Relaxed structures: I-42d CuGaS2(110) on F-43m GaP(110)

1 cell of CuGaS2(110) on 2 of GaP(110), with [1-11] along [1-1-2]; the film is strained by +3.9% and +2.4% in the plane and −2.4% along its normal. The learned potential PET-MAD placed the film on the substrate, for up to three pairs of terminations. DFT then relaxed up to 6 Å on each side of the interface, with the rest of the substrate held and the rest of the film rigid, and the same atoms of each slab alone.

The strained slab of I-42d CuGaS2(110) alone (12 Cu, 12 Ga and 24 S atoms), relaxed in r2SCAN+rVV10:
48
Lattice="3.8427 5.4344 0 -3.8427 5.4344 0 0 0 34.56" pbc="T T F"
S 0.017 6.674 6.968
S 0.033 1.229 7.235
Cu 1.867 7.639 7.708
Ga -1.796 7.588 7.76
Cu -0.064 5.463 8.897
S -1.908 4.01 9.05
S 1.866 4.03 9.022
Ga -0.021 10.7 9.033
Cu -1.933 8.004 10.824
S 0 1.237 10.887
S 0.021 6.704 10.87
Ga 1.947 8.015 10.87
S -1.907 3.965 12.707
S 1.923 3.968 12.694
Ga 0.007 5.291 12.702
Cu 0.008 10.704 12.704
S 0.015 1.249 14.527
S 0.002 6.684 14.539
Ga -1.912 8.009 14.532
Cu 1.928 7.985 14.532
S -1.919 3.968 16.357
S 1.936 3.965 16.369
Cu 0.008 5.269 16.366
Ga 0.007 10.726 16.364
S 0.002 1.249 18.202
S 0.015 6.684 18.189
Cu -1.915 7.985 18.195
Ga 1.93 8.009 18.194
S -1.907 3.965 20.032
S 1.923 3.968 20.019
Ga 0.007 5.291 20.027
Cu 0.008 10.704 20.029
S 0.015 1.249 21.852
S 0.002 6.684 21.864
Ga -1.912 8.009 21.857
Cu 1.928 7.985 21.857
S -1.918 3.955 23.67
S 1.946 3.987 23.686
Cu -0.002 5.271 23.743
Ga 0.029 10.737 23.695
S 0.023 1.296 25.511
S -0.052 6.742 25.54
Ga 1.903 7.971 25.518
Cu 1.869 2.772 25.654
Ga 0.135 4.858 26.79
Cu -0.039 10.345 26.831
S -1.875 3.937 27.314
S 1.945 3.961 27.597
